Relaxed structures from a DFT study of interstitial Cu at the coherent twin boundary on (111) in Ge (Fd-3m)

They can include metastable forms, forms that only their symmetry keeps from distorting, and reference structures, such as a clean host or a free molecule. Many lattices were held, and may come from another functional. Learned potentials proposed many of the starting structures, and made any amorphous part.

A periodic cell with the fault and a point defect at one site (1 Cu and 240 Ge atoms, charge +1), relaxed in r2SCAN:
241
Lattice="12.0491 -6.9566 0 0 13.9131 0 0 0 32.8123" pbc="T T T"
Ge 10.043 -3.478 2.438
Ge 0.002 -0.001 2.435
Ge 4.022 -0.038 2.415
Ge 8.042 -0.001 2.436
Ge 1.996 3.49 2.421
Ge 6.048 3.49 2.42
Ge 10.049 3.479 2.439
Ge 0.004 6.956 2.437
Ge 4.022 6.96 2.436
Ge 8.039 6.956 2.438
Ge 2.013 10.425 2.429
Ge 6.031 10.425 2.429
Ge 4.022 2.303 3.138
Ge 6.039 -1.171 3.243
Ge 2.006 12.741 3.242
Ge 8.038 -4.639 3.257
Ge 10.048 -1.159 3.257
Ge 0.004 2.318 3.255
Ge 8.04 2.318 3.256
Ge 2.016 5.803 3.256
Ge 6.028 5.803 3.256
Ge 10.046 5.798 3.257
Ge 0.006 9.274 3.257
Ge 4.022 9.278 3.258
Ge 4.02 2.384 5.571
Ge 8.035 -4.634 5.712
Ge 12.018 -4.595 5.715
Ge 6.034 -1.184 5.696
Ge 10.037 -1.149 5.712
Ge 8.072 2.362 5.716
Ge 2.011 5.817 5.712
Ge 6.031 5.817 5.712
Ge 10.054 5.807 5.712
Ge 0.007 9.279 5.712
Ge 4.021 9.283 5.714
Ge 2.008 12.729 5.695
Ge 10.038 -5.792 6.545
Ge 4.022 -2.312 6.544
Ge 8.043 -2.321 6.544
Ge 1.958 1.141 6.479
Ge 6.085 1.141 6.481
Ge 10.054 1.165 6.545
Ge 0.004 4.672 6.546
Ge 4.022 4.66 6.533
Ge 8.039 4.671 6.546
Ge 2.015 8.131 6.545
Ge 6.029 8.13 6.544
Ge 0.001 11.593 6.544
Cu 4.019 1.466 7.783
Ge 10.038 -5.792 9.022
Ge 4.022 -2.312 9.024
Ge 8.043 -2.321 9.024
Ge 10.054 1.164 9.023
Ge 0.004 4.671 9.021
Ge 4.021 4.659 9.034
Ge 8.039 4.671 9.021
Ge 2.015 8.13 9.023
Ge 6.028 8.13 9.023
Ge 0 11.592 9.024
Ge 1.958 1.141 9.089
Ge 6.084 1.141 9.089
Ge 8.034 -4.635 9.855
Ge 12.017 -4.595 9.852
Ge 6.033 -1.185 9.872
Ge 10.037 -1.15 9.855
Ge 8.072 2.361 9.852
Ge 2.011 5.816 9.855
Ge 6.03 5.816 9.855
Ge 10.053 5.807 9.856
Ge 0.006 9.278 9.855
Ge 4.02 9.282 9.853
Ge 2.008 12.729 9.872
Ge 4.02 2.382 9.997
Ge 8.037 -4.64 12.311
Ge 6.038 -1.172 12.325
Ge 10.047 -1.16 12.31
Ge 0.002 2.318 12.312
Ge 8.039 2.318 12.312
Ge 2.016 5.802 12.311
Ge 6.027 5.802 12.311
Ge 10.044 5.797 12.311
Ge 0.005 9.273 12.311
Ge 4.021 9.277 12.31
Ge 2.004 12.741 12.325
Ge 4.021 2.303 12.429
Ge 10.042 -3.478 13.129
Ge 0.001 -0.001 13.131
Ge 8.04 -0.002 13.131
Ge 1.994 3.489 13.147
Ge 6.046 3.489 13.148
Ge 10.048 3.478 13.129
Ge 0.003 6.955 13.13
Ge 4.021 6.96 13.132
Ge 8.037 6.955 13.13
Ge 2.011 10.424 13.138
Ge 6.029 10.424 13.138
Ge 4.02 -0.039 13.153
Ge 6.029 -3.482 15.594
Ge 10.045 -3.479 15.588
Ge 0.003 0.001 15.589
Ge 4.02 -0.008 15.607
Ge 8.038 0.001 15.589
Ge 2.007 3.481 15.603
Ge 6.034 3.481 15.604
Ge 10.045 3.478 15.588
Ge 0.004 6.956 15.588
Ge 4.02 6.958 15.59
Ge 8.037 6.956 15.588
Ge 2.012 10.431 15.594
Ge 10.043 -5.797 16.405
Ge 8.036 -2.319 16.404
Ge 12.047 -2.317 16.412
Ge 2.009 1.158 16.409
Ge 6.03 1.158 16.409
Ge 10.045 1.159 16.405
Ge 4.02 4.639 16.408
Ge 8.042 4.64 16.412
Ge 2.01 8.113 16.408
Ge 6.029 8.113 16.408
Ge 0.003 11.594 16.404
Ge 4.02 11.585 16.415
Ge 10.044 -5.798 18.863
Ge 8.037 -2.319 18.862
Ge 2.011 1.158 18.865
Ge 6.029 1.158 18.865
Ge 10.045 1.159 18.863
Ge 0.001 4.638 18.867
Ge 4.02 4.637 18.865
Ge 8.039 4.638 18.868
Ge 2.012 8.114 18.865
Ge 6.029 8.114 18.865
Ge 0.004 11.594 18.862
Ge 4.02 11.59 18.87
Ge 8.036 -4.639 19.677
Ge 2.011 -1.161 19.679
Ge 6.028 -1.161 19.679
Ge 10.042 -1.159 19.68
Ge 0.002 2.318 19.679
Ge 4.02 2.317 19.678
Ge 8.037 2.318 19.679
Ge 2.011 5.795 19.68
Ge 6.028 5.795 19.68
Ge 10.046 5.797 19.68
Ge 0.003 9.275 19.677
Ge 4.019 9.271 19.681
Ge 8.037 -4.638 22.132
Ge 2.012 -1.16 22.133
Ge 6.029 -1.161 22.133
Ge 10.045 -1.16 22.133
Ge 0.004 2.318 22.133
Ge 4.021 2.318 22.132
Ge 8.038 2.318 22.133
Ge 2.012 5.796 22.133
Ge 6.029 5.796 22.133
Ge 10.046 5.797 22.134
Ge 0.004 9.275 22.132
Ge 4.021 9.273 22.134
Ge 6.028 -3.48 22.951
Ge 10.044 -3.479 22.951
Ge 0.004 -0.001 22.951
Ge 4.02 -0.002 22.951
Ge 8.036 -0.001 22.951
Ge 2.012 3.477 22.951
Ge 6.028 3.476 22.951
Ge 10.045 3.477 22.951
Ge 0.003 6.956 22.951
Ge 4.02 6.954 22.952
Ge 8.037 6.956 22.951
Ge 2.012 10.433 22.951
Ge 6.029 -3.48 25.428
Ge 10.045 -3.479 25.428
Ge 0.005 -0.001 25.428
Ge 4.021 -0.001 25.428
Ge 8.037 -0.001 25.428
Ge 2.012 3.477 25.428
Ge 6.029 3.477 25.428
Ge 10.045 3.478 25.428
Ge 0.004 6.956 25.428
Ge 4.021 6.954 25.428
Ge 8.037 6.956 25.428
Ge 2.012 10.433 25.428
Ge 8.038 -4.638 26.247
Ge 2.013 -1.16 26.246
Ge 6.03 -1.16 26.246
Ge 10.045 -1.159 26.246
Ge 0.005 2.318 26.246
Ge 4.022 2.318 26.247
Ge 8.038 2.318 26.247
Ge 2.013 5.796 26.246
Ge 6.03 5.796 26.246
Ge 10.047 5.797 26.246
Ge 0.005 9.275 26.247
Ge 4.022 9.274 26.245
Ge 8.037 -4.638 28.702
Ge 2.012 -1.161 28.7
Ge 6.029 -1.161 28.7
Ge 10.044 -1.159 28.7
Ge 0.003 2.318 28.701
Ge 4.021 2.318 28.701
Ge 8.038 2.318 28.701
Ge 2.012 5.796 28.7
Ge 6.029 5.796 28.7
Ge 10.047 5.798 28.699
Ge 0.004 9.275 28.702
Ge 4.02 9.272 28.698
Ge 10.045 -5.797 29.516
Ge 4.021 -2.323 29.51
Ge 8.038 -2.319 29.517
Ge 2.013 1.159 29.514
Ge 6.03 1.159 29.514
Ge 10.046 1.159 29.517
Ge 0.003 4.638 29.512
Ge 4.021 4.638 29.515
Ge 8.04 4.638 29.512
Ge 2.013 8.114 29.514
Ge 6.03 8.114 29.514
Ge 0.005 11.594 29.517
Ge 10.045 -5.797 31.974
Ge 8.037 -2.319 31.975
Ge 2.011 1.158 31.971
Ge 6.032 1.158 31.971
Ge 10.047 1.16 31.974
Ge -0.001 4.641 31.968
Ge 4.021 4.64 31.972
Ge 8.043 4.641 31.968
Ge 2.012 8.113 31.971
Ge 6.03 8.113 31.971
Ge 0.005 11.594 31.975
Ge 4.021 11.586 31.965
Ge 6.03 -3.482 32.785
Ge 10.046 -3.478 32.792
Ge 0.004 0.001 32.79
Ge 4.022 -0.008 32.773
Ge 8.04 0.001 32.79
Ge 2.008 3.482 32.777
Ge 6.036 3.482 32.776
Ge 10.046 3.478 32.792
Ge 0.005 6.957 32.791
Ge 4.022 6.958 32.79
Ge 8.038 6.957 32.791
Ge 2.013 10.431 32.786

A periodic cell with the fault and a point defect at one site (1 Cu and 240 Ge atoms, charge +1), relaxed in r2SCAN:
241
Lattice="12.0491 -6.9566 0 0 13.9131 0 0 0 32.8123" pbc="T T T"
Ge 6.027 -3.469 2.442
Ge 10.04 -3.484 2.436
Ge 0.008 0.007 2.437
Ge 4.006 -0.019 2.429
Ge 8.047 -0.019 2.429
Ge 12.045 0.007 2.437
Ge 1.961 3.533 2.428
Ge 6.027 3.525 2.362
Ge 10.092 3.533 2.428
Ge 4.019 6.972 2.437
Ge 8.034 6.972 2.437
Ge 2.013 10.429 2.436
Ge 3.935 2.312 3.214
Ge 8.121 2.312 3.215
Ge 8.032 -4.628 3.267
Ge 12.046 -4.637 3.267
Ge 10.053 -1.171 3.26
Ge 6.028 -1.147 3.269
Ge 2.011 5.833 3.275
Ge 6.027 5.818 3.259
Ge 10.044 5.833 3.275
Ge 0.01 9.275 3.267
Ge 4.023 9.285 3.267
Ge 2.002 12.742 3.26
Cu 6.027 2.321 4.504
Ge 12.043 -4.643 5.722
Ge 6.026 -1.191 5.729
Ge 10.043 -1.202 5.714
Ge 2.001 5.802 5.729
Ge 6.026 5.774 5.719
Ge 10.051 5.803 5.729
Ge 0.008 9.27 5.722
Ge 4.021 9.258 5.721
Ge 8.03 9.258 5.721
Ge 2.01 12.712 5.714
Ge 3.932 2.315 5.775
Ge 8.122 2.315 5.775
Ge 6.027 8.097 6.549
Ge 10.041 -5.797 6.557
Ge 8.035 -2.342 6.556
Ge 1.96 1.099 6.567
Ge 6.028 1.099 6.635
Ge 10.095 1.098 6.567
Ge 0.009 4.625 6.556
Ge 4.005 4.647 6.564
Ge 8.048 4.648 6.564
Ge 12.045 4.625 6.556
Ge 2.013 8.116 6.556
Ge 4.019 11.571 6.556
Ge 10.042 -5.793 9.034
Ge 8.036 -2.321 9.033
Ge 2.004 1.151 9.044
Ge 10.048 1.151 9.045
Ge 0.004 4.637 9.034
Ge 4.015 4.649 9.042
Ge 8.037 4.649 9.042
Ge 2.011 8.12 9.034
Ge 6.026 8.114 9.029
Ge 0 11.593 9.034
Ge 4.016 11.592 9.033
Ge 6.026 1.178 9.104
Ge 12.047 -4.637 9.859
Ge 6.025 -1.168 9.857
Ge 10.042 -1.168 9.862
Ge 3.999 2.333 9.866
Ge 8.052 2.333 9.866
Ge 2.005 5.803 9.859
Ge 6.025 5.801 9.862
Ge 10.046 5.803 9.859
Ge 0.004 9.276 9.859
Ge 4.02 9.274 9.856
Ge 8.031 9.274 9.856
Ge 2.008 12.746 9.861
Ge 8.032 -4.638 12.311
Ge 6.026 -1.159 12.315
Ge 10.043 -1.162 12.316
Ge 0.001 2.32 12.314
Ge 4.012 2.322 12.321
Ge 8.039 2.322 12.321
Ge 2.008 5.8 12.314
Ge 6.026 5.799 12.316
Ge 10.043 5.8 12.314
Ge 0.001 9.276 12.314
Ge 4.019 9.276 12.311
Ge 2.009 12.751 12.316
Ge 6.025 -3.479 13.129
Ge 10.04 -3.481 13.13
Ge 0.001 0.001 13.13
Ge 4.015 0 13.128
Ge 8.035 0 13.128
Ge 2.004 3.482 13.133
Ge 6.025 3.479 13.128
Ge 10.046 3.482 13.133
Ge -0.001 6.957 13.13
Ge 4.016 6.958 13.129
Ge 8.034 6.958 13.129
Ge 2.01 10.433 13.13
Ge 6.025 -3.477 15.586
Ge 10.041 -3.478 15.587
Ge 0 0.002 15.587
Ge 4.016 0.001 15.586
Ge 8.033 0.001 15.586
Ge 2.007 3.481 15.589
Ge 6.025 3.479 15.586
Ge 10.042 3.481 15.589
Ge 0 6.958 15.587
Ge 4.016 6.958 15.586
Ge 8.033 6.958 15.586
Ge 2.009 10.435 15.587
Ge 10.04 -5.797 16.402
Ge 4.016 -2.318 16.401
Ge 8.032 -2.318 16.401
Ge 12.047 -2.318 16.403
Ge 2.008 1.161 16.402
Ge 6.024 1.16 16.401
Ge 10.04 1.161 16.402
Ge 4.016 4.639 16.401
Ge 8.032 4.639 16.401
Ge 2.007 8.116 16.402
Ge 6.024 8.117 16.401
Ge 0.001 11.596 16.403
Ge 10.041 -5.796 18.859
Ge 4.016 -2.318 18.858
Ge 8.032 -2.318 18.859
Ge 2.008 1.161 18.859
Ge 6.024 1.16 18.859
Ge 10.041 1.161 18.859
Ge -0.001 4.639 18.86
Ge 4.016 4.639 18.859
Ge 8.032 4.639 18.859
Ge 2.008 8.117 18.859
Ge 6.024 8.117 18.859
Ge 0.001 11.596 18.86
Ge 8.032 -4.637 19.673
Ge 2.008 -1.159 19.674
Ge 6.024 -1.159 19.673
Ge 10.04 -1.159 19.674
Ge -0.001 2.319 19.673
Ge 4.016 2.32 19.673
Ge 8.031 2.32 19.673
Ge 2.007 5.797 19.673
Ge 6.024 5.798 19.673
Ge 10.04 5.797 19.673
Ge -0.001 9.276 19.673
Ge 4.015 9.276 19.673
Ge 8.033 -4.637 22.127
Ge 2.009 -1.158 22.128
Ge 6.025 -1.159 22.128
Ge 10.041 -1.158 22.128
Ge 0 2.32 22.128
Ge 4.017 2.32 22.128
Ge 8.033 2.32 22.128
Ge 2.008 5.798 22.128
Ge 6.025 5.798 22.128
Ge 10.041 5.798 22.128
Ge 0 9.277 22.128
Ge 4.016 9.276 22.128
Ge 6.024 -3.478 22.945
Ge 10.04 -3.478 22.947
Ge -0.001 0.001 22.946
Ge 4.016 0.001 22.946
Ge 8.032 0.001 22.946
Ge 2.008 3.478 22.946
Ge 6.024 3.479 22.947
Ge 10.04 3.478 22.946
Ge -0.001 6.957 22.946
Ge 4.016 6.957 22.946
Ge 8.032 6.957 22.946
Ge 2.008 10.435 22.947
Ge 10.041 -3.478 25.425
Ge 0.001 0 25.423
Ge 4.017 -0.001 25.423
Ge 8.033 0 25.423
Ge 2.008 3.478 25.424
Ge 6.025 3.479 25.425
Ge 10.042 3.478 25.424
Ge 0 6.957 25.423
Ge 4.017 6.956 25.423
Ge 8.034 6.956 25.423
Ge 2.009 10.435 25.424
Ge 6.025 10.433 25.422
Ge 8.034 -4.638 26.242
Ge 2.01 -1.158 26.243
Ge 6.026 -1.162 26.239
Ge 10.042 -1.158 26.243
Ge 0.001 2.319 26.243
Ge 4.018 2.319 26.242
Ge 8.034 2.319 26.242
Ge 2.009 5.797 26.241
Ge 6.026 5.798 26.243
Ge 10.043 5.797 26.241
Ge 0.002 9.275 26.243
Ge 4.018 9.275 26.242
Ge 2.01 -1.16 28.697
Ge 6.026 -1.167 28.693
Ge 10.041 -1.16 28.697
Ge 0 2.318 28.698
Ge 4.017 2.317 28.697
Ge 8.035 2.317 28.697
Ge 2.007 5.796 28.695
Ge 6.026 5.798 28.698
Ge 10.045 5.796 28.695
Ge 0.002 9.274 28.698
Ge 4.017 9.273 28.697
Ge 8.034 9.273 28.697
Ge 10.043 -5.799 29.513
Ge 8.035 -2.322 29.511
Ge 2.009 1.16 29.514
Ge 6.027 1.152 29.503
Ge 10.044 1.16 29.514
Ge 0 4.637 29.512
Ge 4.017 4.638 29.508
Ge 8.036 4.638 29.508
Ge 2.01 8.114 29.513
Ge 6.027 8.117 29.515
Ge 0.004 11.594 29.512
Ge 4.018 11.591 29.511
Ge 8.036 -2.33 31.968
Ge 12.045 -2.32 31.969
Ge 6.027 1.125 31.959
Ge 2.007 1.156 31.972
Ge 10.046 1.156 31.972
Ge 4.011 4.641 31.966
Ge 8.042 4.641 31.966
Ge 2.01 8.111 31.971
Ge 6.027 8.117 31.974
Ge 10.043 8.111 31.971
Ge 0.008 11.593 31.969
Ge 4.017 11.583 31.968
Ge 6.028 3.454 32.725
Ge 6.027 -3.478 32.795
Ge 10.044 -3.485 32.791
Ge 4.012 -0.012 32.784
Ge 8.043 -0.012 32.784
Ge 2.007 3.479 32.783
Ge 10.048 3.479 32.783
Ge 0.004 6.954 32.791
Ge 4.021 6.958 32.792
Ge 8.034 6.958 32.792
Ge 2.011 10.428 32.791
Ge 0.002 13.911 32.791

A periodic cell with the fault and a point defect at one site (1 Cu and 240 Ge atoms, charge +1), relaxed in r2SCAN:
241
Lattice="12.0491 -6.9566 0 0 13.9131 0 0 0 32.8123" pbc="T T T"
Ge 10.04 -3.441 0
Ge 6.024 3.516 0
Cu 2.007 -0.066 1.192
Ge 8.037 -0.006 2.45
Ge 10.039 3.439 2.441
Ge 2.007 3.461 2.446
Ge 0.002 6.942 2.448
Ge 4.012 6.942 2.449
Ge 8.025 6.951 2.449
Ge 6.024 10.395 2.44
Ge 10.031 -3.472 2.457
Ge 4.096 0.001 2.5
Ge 6.031 3.484 2.456
Ge 11.968 6.957 2.5
Ge 2.007 10.407 2.458
Ge 12.038 -4.625 3.286
Ge 6.071 -1.218 3.287
Ge 10.043 -1.159 3.28
Ge 4.026 2.332 3.286
Ge 8.026 2.307 3.278
Ge 9.994 5.739 3.286
Ge 2.007 5.783 3.273
Ge 6.021 5.798 3.279
Ge -0.001 9.255 3.279
Ge 4.016 9.254 3.279
Ge 8.038 9.264 3.278
Ge 2.009 12.699 3.359
Ge 12.04 -4.629 5.74
Ge 6.028 -1.163 5.742
Ge 10.04 -1.156 5.734
Ge 4.023 2.327 5.74
Ge 8.033 2.318 5.733
Ge 2.007 5.792 5.729
Ge 6.023 5.801 5.734
Ge 10.035 5.793 5.741
Ge 0.001 9.27 5.733
Ge 4.014 9.27 5.733
Ge 8.03 9.275 5.733
Ge 2.007 -1.14 5.804
Ge 8.039 -2.321 6.559
Ge 12.047 -2.312 6.56
Ge 2.008 1.19 6.568
Ge 6.027 1.159 6.556
Ge 10.04 1.161 6.558
Ge 4.018 4.645 6.559
Ge 8.026 4.636 6.559
Ge 12.04 4.63 6.563
Ge 2.008 8.111 6.555
Ge 6.025 8.117 6.558
Ge 10.037 8.116 6.556
Ge 4.025 11.586 6.563
Ge 8.035 -2.32 9.037
Ge 2.009 1.165 9.045
Ge 6.025 1.158 9.035
Ge 10.041 1.16 9.036
Ge 0 4.64 9.037
Ge 4.017 4.64 9.037
Ge 8.032 4.637 9.037
Ge 12.048 4.635 9.041
Ge 2.009 8.114 9.034
Ge 6.026 8.116 9.036
Ge 10.041 8.114 9.035
Ge 4.018 11.592 9.041
Ge 8.033 -4.639 9.856
Ge 12.046 -4.636 9.857
Ge 2.008 -1.159 9.855
Ge 6.026 -1.161 9.856
Ge 10.04 -1.159 9.856
Ge 4.019 2.321 9.857
Ge 8.032 2.317 9.856
Ge 2.008 5.796 9.857
Ge 6.024 5.798 9.856
Ge 10.039 5.796 9.856
Ge 0 9.271 9.856
Ge 4.016 9.272 9.856
Ge 8.035 -4.637 12.311
Ge 2.01 -1.158 12.31
Ge 6.026 -1.158 12.311
Ge 10.042 -1.157 12.311
Ge 0 2.321 12.312
Ge 4.019 2.321 12.312
Ge 8.034 2.32 12.311
Ge 2.009 5.799 12.311
Ge 6.026 5.799 12.311
Ge 10.042 5.798 12.311
Ge 0.002 9.276 12.311
Ge 4.018 9.276 12.311
Ge 6.025 -3.478 13.125
Ge 10.041 -3.477 13.126
Ge 0.001 0.001 13.125
Ge 4.018 0.001 13.125
Ge 8.033 0.001 13.126
Ge 2.009 3.479 13.125
Ge 6.026 3.48 13.127
Ge 10.042 3.479 13.125
Ge 0.001 6.957 13.126
Ge 4.017 6.957 13.126
Ge 8.034 6.957 13.126
Ge 2.009 10.436 13.125
Ge 6.026 -3.477 15.582
Ge 10.042 -3.476 15.583
Ge 0.001 0.002 15.583
Ge 4.018 0.002 15.582
Ge 8.034 0.002 15.583
Ge 2.01 3.48 15.582
Ge 6.026 3.48 15.583
Ge 10.043 3.48 15.582
Ge 0.001 6.958 15.583
Ge 4.018 6.958 15.583
Ge 8.034 6.958 15.583
Ge 2.01 10.437 15.582
Ge 10.042 -5.796 16.398
Ge 4.017 -2.318 16.398
Ge 8.033 -2.318 16.398
Ge 2.009 1.161 16.398
Ge 6.025 1.161 16.398
Ge 10.042 1.161 16.398
Ge 0.001 4.639 16.398
Ge 4.017 4.639 16.398
Ge 8.034 4.639 16.398
Ge 2.009 8.117 16.398
Ge 6.025 8.117 16.398
Ge 0.001 11.595 16.398
Ge 10.042 -5.796 18.855
Ge 4.018 -2.318 18.855
Ge 8.033 -2.318 18.855
Ge 2.009 1.161 18.855
Ge 6.026 1.161 18.855
Ge 10.042 1.161 18.854
Ge 0.001 4.639 18.855
Ge 4.018 4.639 18.855
Ge 8.034 4.639 18.855
Ge 2.009 8.118 18.855
Ge 6.026 8.117 18.854
Ge 0.001 11.596 18.855
Ge 8.033 -4.637 19.67
Ge 2.009 -1.159 19.67
Ge 6.025 -1.158 19.67
Ge 10.041 -1.159 19.669
Ge 0.001 2.32 19.67
Ge 4.017 2.32 19.67
Ge 8.033 2.32 19.67
Ge 2.009 5.798 19.669
Ge 6.025 5.798 19.669
Ge 10.042 5.798 19.67
Ge 0 9.276 19.669
Ge 4.017 9.276 19.669
Ge 8.033 -4.637 22.124
Ge 2.01 -1.159 22.125
Ge 6.026 -1.158 22.124
Ge 10.042 -1.158 22.124
Ge 0.002 2.32 22.125
Ge 4.018 2.32 22.125
Ge 8.034 2.32 22.124
Ge 2.009 5.799 22.123
Ge 6.026 5.798 22.124
Ge 10.042 5.799 22.124
Ge 0 9.276 22.123
Ge 4.018 9.276 22.123
Ge 6.025 -3.477 22.943
Ge 10.041 -3.478 22.941
Ge 0 0.001 22.943
Ge 4.017 0.001 22.943
Ge 8.033 0.001 22.943
Ge 2.009 3.48 22.943
Ge 6.025 3.479 22.942
Ge 10.041 3.479 22.943
Ge 0 6.956 22.942
Ge 4.017 6.956 22.942
Ge 8.033 6.957 22.943
Ge 2.008 10.433 22.94
Ge 6.022 -3.478 25.42
Ge 10.038 -3.478 25.419
Ge -0.001 0 25.421
Ge 4.016 0 25.421
Ge 8.033 0 25.421
Ge 12.048 -0.002 25.419
Ge 2.007 3.481 25.421
Ge 6.026 3.478 25.418
Ge 10.041 3.479 25.421
Ge 4.016 6.955 25.42
Ge 8.031 6.956 25.421
Ge 2.007 10.428 25.416
Ge 8.031 -4.637 26.239
Ge 6.025 -1.158 26.241
Ge 10.041 -1.16 26.24
Ge -0.001 2.321 26.235
Ge 4.018 2.321 26.236
Ge 8.034 2.32 26.239
Ge 2.008 5.8 26.243
Ge 6.025 5.796 26.24
Ge 10.04 5.799 26.241
Ge -0.001 9.273 26.239
Ge 4.017 9.273 26.238
Ge 2.008 12.748 26.231
Ge 12.04 -4.632 28.69
Ge 6.026 -1.162 28.696
Ge 10.039 -1.164 28.695
Ge 4.022 2.324 28.69
Ge 8.037 2.319 28.693
Ge 12.046 2.309 28.692
Ge 2.006 5.8 28.698
Ge 6.023 5.793 28.695
Ge 10.036 5.795 28.696
Ge 4.016 9.266 28.692
Ge 8.024 9.275 28.693
Ge 2.006 12.722 28.684
Ge 2.007 1.138 29.45
Ge 8.033 -2.321 29.515
Ge 6.028 1.161 29.505
Ge 10.04 1.153 29.514
Ge 0.001 4.641 29.516
Ge 4.013 4.641 29.516
Ge 8.03 4.636 29.515
Ge 12.04 4.626 29.506
Ge 2.007 8.119 29.519
Ge 6.023 8.11 29.514
Ge 10.035 8.118 29.504
Ge 4.022 11.583 29.506
Ge 2.007 1.21 31.899
Ge 9.985 -5.739 31.961
Ge 8.024 -2.311 31.973
Ge 6.077 1.217 31.962
Ge 10.043 1.154 31.972
Ge 8.037 4.646 31.973
Ge 12.033 4.622 31.963
Ge -0.001 4.655 31.973
Ge 4.013 4.655 31.973
Ge 2.006 8.129 31.979
Ge 6.019 8.111 31.972
Ge 4.029 11.578 31.963
Ge 4.105 -0.002 32.747
Ge 11.959 6.955 32.747
Ge 8.04 0 32.804
Ge 2.007 3.501 32.798
Ge 10.031 3.467 32.797
Ge 0.003 6.968 32.803
Ge 4.011 6.968 32.803
Ge 8.024 6.957 32.804
Ge 6.032 10.424 32.796
Ge 2.007 10.453 32.807
